Relaxed structures from a DFT study of a Si dangling bond (backed by three Si, a centre of the Pb family) near the interface of SiO2 on Si(111)

They can include metastable forms and reference structures, such as a clean host or a free molecule. Learned potentials proposed many of the starting structures, and made any amorphous part.

A periodic cell (H11O170Si364, charge -1), relaxed in HSE06:
545
Lattice="11.5491 13.3358 0 -11.5491 13.3358 0 -0.2515 0.7446 30.4363" pbc="T T T"
Si -2.005 3.619 0.559
Si -2.005 16.955 0.559
Si -0.108 0.282 0.702
Si 0.026 6.902 0.737
Si 3.755 6.933 0.739
Si -5.95 10.337 0.694
Si -1.967 10.26 0.679
Si 1.849 10.279 0.737
Si 5.6 10.336 0.696
Si -3.943 13.544 0.658
Si 7.607 13.544 0.658
Si -0.108 13.618 0.703
Si 0.026 20.238 0.737
Si 3.755 20.268 0.739
Si -1.966 23.595 0.681
Si 1.848 23.615 0.737
Si 1.956 3.455 0.754
Si -7.772 13.73 0.797
Si 3.778 13.73 0.798
Si 1.957 16.791 0.755
Si -5.874 16.936 0.837
Si 5.675 16.936 0.837
Si -3.932 6.856 0.857
Si -3.931 20.192 0.857
Si -0.089 2.507 1.448
Si -3.962 9.171 1.357
Si 7.588 9.171 1.359
Si -3.899 15.802 1.407
Si -0.088 15.843 1.448
Si 7.65 15.802 1.407
Si 1.896 5.723 1.488
Si -1.938 5.803 1.486
Si -0.06 9.139 1.497
Si -7.798 9.153 1.526
Si 3.751 9.153 1.527
Si -9.699 12.523 1.45
Si -5.876 12.526 1.512
Si -2.008 12.475 1.478
Si 1.85 12.523 1.451
Si 5.673 12.525 1.513
Si 9.541 12.475 1.478
Si -1.937 19.138 1.487
Si 1.897 19.058 1.489
Si -0.059 22.474 1.498
Si -5.887 19.156 1.588
Si 5.662 19.155 1.588
Si -7.728 15.84 1.766
Si 3.821 15.84 1.767
Si -0.079 2.494 3.825
Si -1.964 5.801 3.841
Si -0.074 9.142 3.846
Si -3.935 9.16 3.758
Si 7.614 9.16 3.759
Si -9.703 12.499 3.821
Si -2.004 12.481 3.833
Si 1.846 12.499 3.822
Si 9.545 12.481 3.833
Si -3.903 15.808 3.794
Si -0.078 15.83 3.825
Si 7.646 15.808 3.795
Si -1.964 19.136 3.842
Si -0.074 22.477 3.847
Si 1.871 5.776 3.851
Si -7.776 9.151 3.87
Si 3.772 9.152 3.871
Si -5.86 12.498 3.865
Si 5.689 12.498 3.865
Si 1.871 19.111 3.853
Si -5.866 19.159 3.918
Si 5.683 19.158 3.918
Si -7.759 15.824 4.053
Si 3.79 15.824 4.054
Si -3.908 4.698 4.604
Si -2.015 8.041 4.597
Si 1.85 8.016 4.617
Si -5.837 8.06 4.637
Si 5.712 8.06 4.638
Si -7.788 11.383 4.638
Si -3.929 11.364 4.607
Si -0.073 11.374 4.613
Si 3.761 11.383 4.64
Si 7.62 11.365 4.608
Si -1.992 14.705 4.617
Si 9.556 14.705 4.618
Si -3.908 18.034 4.603
Si -2.015 21.376 4.598
Si 1.85 21.351 4.617
Si -0.074 24.71 4.613
Si -0.058 4.696 4.65
Si 3.778 4.722 4.731
Si -9.725 14.7 4.667
Si -5.805 14.703 4.678
Si 1.825 14.7 4.669
Si 5.744 14.702 4.68
Si -0.058 18.032 4.652
Si 3.778 18.058 4.733
Si -3.911 4.706 6.963
Si -0.064 4.703 6.997
Si -2.007 8.04 6.968
Si 1.852 8.029 6.969
Si -5.838 8.053 6.992
Si 5.711 8.056 6.992
Si -7.781 11.378 6.997
Si -3.92 11.362 6.969
Si -0.078 11.373 6.97
Si 3.768 11.379 6.999
Si 7.628 11.363 6.97
Si -9.718 14.696 7.021
Si -5.822 14.698 7.02
Si -1.996 14.705 6.978
Si 1.832 14.696 7.023
Si 5.726 14.698 7.022
Si 9.55 14.704 6.978
Si -3.91 18.044 6.962
Si -0.064 18.038 7
Si -2.006 21.375 6.969
Si 1.853 21.363 6.97
Si -0.079 24.708 6.97
Si 3.779 4.716 7.054
Si 3.779 18.05 7.057
Si -0.093 0.246 7.792
Si -1.996 3.595 7.755
Si 1.849 3.59 7.792
Si -3.923 6.927 7.774
Si -0.073 6.933 7.76
Si 3.782 6.945 7.78
Si -5.846 10.273 7.776
Si -1.996 10.26 7.767
Si 1.838 10.251 7.755
Si 5.702 10.274 7.779
Si -7.77 13.6 7.788
Si -3.905 13.577 7.776
Si -0.092 13.582 7.794
Si 3.779 13.6 7.794
Si 7.642 13.576 7.78
Si -5.824 16.932 7.766
Si -1.997 16.93 7.756
Si 1.849 16.925 7.797
Si 5.725 16.931 7.769
Si -3.923 20.264 7.774
Si -0.073 20.269 7.761
Si 3.783 20.28 7.781
Si -1.997 23.596 7.768
Si 1.837 23.586 7.753
Si -1.999 3.6 10.102
Si 1.851 3.594 10.136
Si -3.926 6.93 10.139
Si -0.063 6.936 10.119
Si 3.782 6.937 10.124
Si 1.831 10.246 10.108
Si -5.845 10.269 10.132
Si -1.993 10.265 10.132
Si 5.702 10.275 10.136
Si -3.915 13.577 10.125
Si 7.628 13.577 10.129
Si 11.449 13.581 10.147
Si -5.817 16.933 10.108
Si -1.995 16.936 10.103
Si 1.853 16.926 10.141
Si 5.73 16.928 10.112
Si -3.925 20.27 10.139
Si -0.061 20.269 10.12
Si 3.782 20.267 10.125
Si -1.995 23.601 10.133
Si 1.829 23.578 10.106
Si -7.772 13.6 10.153
Si -0.094 13.58 10.15
Si 3.777 13.6 10.159
Si -0.088 2.483 10.886
Si -1.983 5.826 10.886
Si 1.865 5.819 10.911
Si -0.085 9.142 10.946
Si -7.782 9.156 10.879
Si -3.914 9.162 10.916
Si 3.767 9.159 10.885
Si -9.711 12.459 10.884
Si -5.841 12.485 10.934
Si 1.841 12.459 10.895
Si 5.705 12.486 10.95
Si -3.901 15.802 10.885
Si -0.087 15.818 10.892
Si 3.802 15.848 10.903
Si 7.648 15.801 10.891
Si -7.747 15.85 10.889
Si -5.856 19.144 10.911
Si 5.694 19.139 10.914
Si -1.984 19.163 10.886
Si 1.864 19.151 10.915
Si -3.917 22.501 10.92
Si -0.088 22.477 10.946
Si -2.018 12.476 10.963
Si 9.527 12.476 10.965
Si -0.086 2.485 13.227
Si -1.97 5.831 13.232
Si 3.76 9.173 13.223
Si -9.722 12.443 13.228
Si 1.84 12.449 13.239
Si -3.886 15.797 13.231
Si -0.074 15.816 13.232
Si 7.647 15.789 13.236
Si -7.733 15.878 13.234
Si 3.815 15.863 13.247
Si -1.966 19.168 13.232
Si 3.76 22.487 13.217
Si 1.875 5.82 13.271
Si -0.099 9.135 13.322
Si -3.912 9.165 13.277
Si -5.845 12.487 13.299
Si -2.042 12.485 13.335
Si 5.69 12.495 13.315
Si 9.496 12.486 13.337
Si -5.862 19.136 13.268
Si 1.878 19.146 13.275
Si 5.684 19.124 13.272
Si -3.915 22.508 13.28
Si -0.102 22.467 13.323
Si -9.664 14.708 13.832
Si -5.855 8.04 13.94
Si 5.688 8.049 13.941
Si 1.885 14.704 13.875
Si -3.886 18.032 13.927
Si 7.664 18.024 13.929
Si -0.053 4.704 14.018
Si 1.871 8.039 14.045
Si -7.783 11.357 14.019
Si -5.831 14.74 14.019
Si -0.055 18.034 14.019
Si 1.864 21.367 14.048
Si -2.035 8.013 14.129
Si -0.112 11.374 14.067
Si 3.764 11.366 14.071
Si -1.974 14.725 14.106
Si 5.713 14.738 14.063
Si 9.567 14.725 14.108
Si -2.041 21.35 14.129
Si -0.123 24.708 14.065
Si -3.958 11.355 14.18
Si 7.58 11.361 14.188
Si -7.78 18.066 14.176
Si 3.769 18.054 14.186
Si -9.627 14.683 16.114
Si 2.046 14.611 16.154
Si -3.858 18.001 16.239
Si 7.675 17.979 16.241
Si -5.861 8.038 16.255
Si 5.683 8.067 16.255
Si -0.023 4.718 16.364
Si 1.881 8.059 16.396
Si -7.816 11.343 16.364
Si -0.169 11.367 16.423
Si 3.731 11.478 16.418
Si -5.829 14.748 16.362
Si 5.604 14.691 16.405
Si -0.004 18.03 16.364
Si 1.877 21.37 16.4
Si -0.183 24.7 16.422
Si -2.078 7.947 16.524
Si -1.926 14.74 16.493
Si 9.584 14.742 16.497
Si -2.074 21.285 16.525
Si -4.003 11.333 16.598
Si 7.529 11.342 16.607
Si -7.78 18.077 16.619
Si 3.771 18.056 16.63
Si -7.752 13.586 17.015
Si 0.108 13.634 17.038
Si 1.815 3.455 17.14
Si -4.103 6.779 17.141
Si 1.795 10.305 17.084
Si -11.492 13.629 17.051
Si 1.828 16.739 17.128
Si 5.793 16.937 17.148
Si -5.75 16.984 17.143
Si -4.11 20.137 17.141
Si 1.76 23.61 17.085
Si -1.937 3.679 17.22
Si -0.034 6.937 17.157
Si -3.924 13.646 17.157
Si 7.569 13.662 17.155
Si -1.929 17.014 17.218
Si -0.04 20.251 17.156
Si 3.851 7.063 17.291
Si -5.992 10.154 17.261
Si -2.056 10.17 17.296
Si 5.518 10.19 17.258
Si 3.852 20.379 17.297
Si -2.075 23.509 17.298
Si 3.776 13.611 17.413
H -7.808 13.621 18.494
O -11.005 13.801 18.629
O 0.509 13.794 18.639
O 1.528 2.998 18.719
O -4.641 6.466 18.695
O 1.632 10.292 18.715
O 1.522 16.323 18.715
O -4.644 19.809 18.693
O 1.647 23.643 18.718
O -4.107 13.86 18.783
O 7.448 13.875 18.788
O -5.416 17.222 18.752
O 6.139 17.211 18.753
O -1.819 3.91 18.861
O 4.136 7.447 18.896
O -6.302 9.851 18.876
O 5.246 9.85 18.876
O -2.014 9.965 18.947
O -1.826 17.25 18.858
O 4.137 20.784 18.899
O -2.013 23.305 18.948
Si 0.172 6.821 19.487
Si -10.349 14.972 19.534
Si 1.212 14.953 19.525
Si 0.174 20.154 19.485
Si -4.989 18.517 19.635
Si 6.561 18.505 19.632
Si -7.007 8.73 19.84
Si 4.54 8.733 19.837
H 1.213 5.837 19.86
H 1.218 19.177 19.866
O -1.285 6.267 20.033
O -1.283 19.604 20.035
O 0.608 8.275 20.112
Si 1.616 9.556 20.137
O -3.572 11.685 20.108
O 7.973 11.688 20.107
O 0.612 21.616 20.097
Si 1.618 22.894 20.138
Si -2.027 4.821 20.193
Si -3.515 13.292 20.155
Si 8.031 13.295 20.153
Si -2.027 18.159 20.192
O -9.005 14.437 20.256
O 2.539 14.418 20.271
O -3.617 4.913 20.447
Si -2.647 10.39 20.369
O -2.007 13.799 20.353
O 9.548 13.791 20.351
O -3.619 18.257 20.445
Si -2.651 23.73 20.368
O 3.143 9.19 20.511
O 3.147 22.533 20.511
O 0.138 1.903 20.716
O 0.146 15.238 20.711
O -6.233 18.712 20.669
O 5.319 18.711 20.668
O -3.561 9.248 21.047
O -3.562 22.587 21.048
O -6.015 8.498 21.125
O 5.533 8.495 21.123
O 1.119 10.636 21.221
O 1.118 23.976 21.218
O -1.493 10.717 21.427
O -4.356 13.827 21.39
O 7.207 13.829 21.4
Si -0.89 14.231 21.425
Si 10.651 14.228 21.432
O -1.494 24.059 21.425
O -1.421 4.152 21.514
O -6.788 14.731 21.55
O -1.427 17.488 21.513
O 4.766 14.736 21.559
Si -8.385 14.804 21.691
Si 3.168 14.797 21.692
O -0.146 12.895 21.934
O -0.142 26.233 21.938
Si -4.833 9.157 22.04
Si 6.712 9.156 22.039
Si -0.113 11.286 22.011
Si -0.115 24.622 22.011
O -8.837 16.297 22.132
O 2.717 16.293 22.136
Si -6.356 18.841 22.276
Si 5.197 18.842 22.274
Si -5.52 14.217 22.389
Si 6.035 14.22 22.392
O 1.396 6.813 22.591
O -5.24 10.614 22.613
O 6.305 10.612 22.617
O -1.505 15.112 22.647
O 10.036 15.112 22.649
O 1.405 20.161 22.589
O -4.905 6.084 22.679
O -4.908 19.414 22.681
O 3.948 6.436 22.766
O -8.906 13.779 22.84
O 3.952 19.775 22.763
Si -1.117 3.345 22.861
O 2.653 13.777 22.852
Si -1.114 16.68 22.858
H 0.618 7.235 22.954
H 0.614 20.554 22.958
O -6.429 17.434 23.069
O 5.125 17.439 23.071
O 0.422 3.451 23.245
O 0.424 16.801 23.239
O -5.963 12.972 23.286
O 5.596 12.976 23.293
O -4.433 8.395 23.434
O -4.956 15.336 23.391
O 6.601 15.34 23.394
O -4.433 21.727 23.431
Si 1.984 3.391 23.519
O 0.013 10.835 23.545
Si 1.987 16.728 23.516
O 0.013 24.168 23.544
Si 2.558 6.338 23.613
Si 2.563 19.676 23.611
Si -5.508 11.563 23.884
Si 6.042 11.564 23.887
Si -4.516 6.888 24.005
Si -4.516 20.221 24.004
O -1.866 4.006 24.115
O 2.453 4.805 24.075
Si -5.561 16.609 24.146
Si 5.991 16.61 24.147
O -1.867 17.336 24.115
O 2.458 18.143 24.071
Si -9.283 14.041 24.399
Si 2.267 14.045 24.405
O -3.121 6.321 24.631
O -3.122 19.653 24.63
O -10.797 13.593 24.674
O 0.751 13.594 24.676
O -9.213 15.63 24.651
O 2.328 15.634 24.656
O -6.731 11.055 24.801
O 4.818 11.061 24.806
O -4.332 17.392 24.809
O 7.218 17.397 24.812
O 7.331 11.744 24.867
O -4.221 11.751 24.864
H -1.694 13.103 24.892
H 9.857 13.103 24.891
O 2.371 7.143 25.016
Si 0.719 10.581 24.959
O 2.298 10.881 24.958
O 2.374 20.48 25.015
Si 0.718 23.914 24.959
O 2.298 24.213 24.954
Si -2.906 4.756 25.062
Si -2.906 18.087 25.06
O -5.739 19.966 25.058
O 5.81 19.968 25.058
O 0.585 9.02 25.297
O -8.244 13.248 25.346
O 0.584 22.354 25.298
O 3.301 13.253 25.36
O -6.531 16.194 25.368
O 5.019 16.195 25.368
Si -8.005 11.666 25.581
Si 3.544 11.671 25.586
Si -0.437 13.061 25.635
Si -0.436 26.396 25.635
O 0.003 11.544 26.041
O 0.005 24.879 26.04
Si 1.469 7.934 26.095
Si 1.471 21.268 26.095
Si -4.017 11.977 26.456
Si 7.534 11.975 26.458
O -2.45 4.642 26.61
O -2.453 17.975 26.61
Si -5.813 19.61 26.639
Si 5.736 19.611 26.639
O -4.039 13.541 26.849
O 7.512 13.54 26.848
O -2.617 11.3 26.91
O 8.935 11.301 26.912
Si -6.462 16.594 26.931
Si 5.087 16.595 26.93
O 0.341 7.133 26.964
O -0.575 13.96 26.958
O 10.977 13.96 26.957
O -5.758 18.05 27.034
O 5.789 18.051 27.034
O 0.343 20.467 26.964
O -4.508 7.025 27.175
O 2.466 8.583 27.194
O -7.789 11.455 27.174
O 3.761 11.454 27.179
O -4.507 20.36 27.175
O 2.466 21.92 27.194
O 4.368 6.808 27.273
O -5.191 11.257 27.268
O 6.361 11.256 27.272
O 4.368 20.146 27.272
O -7.912 16.657 27.61
O 3.637 16.656 27.61
O -5.629 15.471 27.723
O 5.922 15.473 27.722
O -0.612 3.145 27.803
O -0.922 9.373 27.797
O -3.062 15.744 27.809
O 8.489 15.744 27.806
O -0.614 16.481 27.804
O -0.92 22.708 27.797
Si -2.124 3.704 27.891
O -9.976 15.113 27.937
O 1.572 15.113 27.939
Si -2.125 17.04 27.891
Si 3.759 8.084 28.027
O -6.67 9.237 28.03
O 4.881 9.235 28.031
Si -6.539 10.84 28.005
Si 5.011 10.839 28.007
Si -4.248 14.689 27.964
Si 7.302 14.689 27.962
Si 3.758 21.421 28.027
Si -0.024 1.656 28.05
O -2.078 7.052 28.099
Si -0.642 7.789 28.079
Si -2.241 10.272 28.096
Si -0.025 14.992 28.051
O -2.076 20.387 28.097
Si -0.64 21.124 28.079
Si -2.239 23.607 28.097
Si -3.574 7.627 28.304
O -3.478 9.236 28.255
Si -3.572 20.962 28.304
O -3.476 22.571 28.255
Si -8.855 15.973 28.713
Si 2.694 15.973 28.714
O -2.321 4.42 29.335
O -2.322 17.758 29.335
O -0.452 1.081 29.496
O 0.007 7.62 29.54
O 3.386 7.685 29.534
O -2.078 11.095 29.471
O -6.484 11.353 29.525
O 5.066 11.35 29.527
O -4.24 14.081 29.456
O 7.311 14.083 29.455
O -0.454 14.417 29.497
O 0.008 20.954 29.541
O 3.386 21.022 29.534
O -2.075 24.428 29.473
O 1.992 3.815 29.598
O -8.036 14.915 29.635
O 3.513 14.915 29.636
O 1.993 17.151 29.599
O -4.259 7.226 29.691
H 1.613 10.985 29.682
O -4.257 20.562 29.692
H 1.612 24.32 29.682
H -6.285 17.695 29.794
H 5.264 17.695 29.794
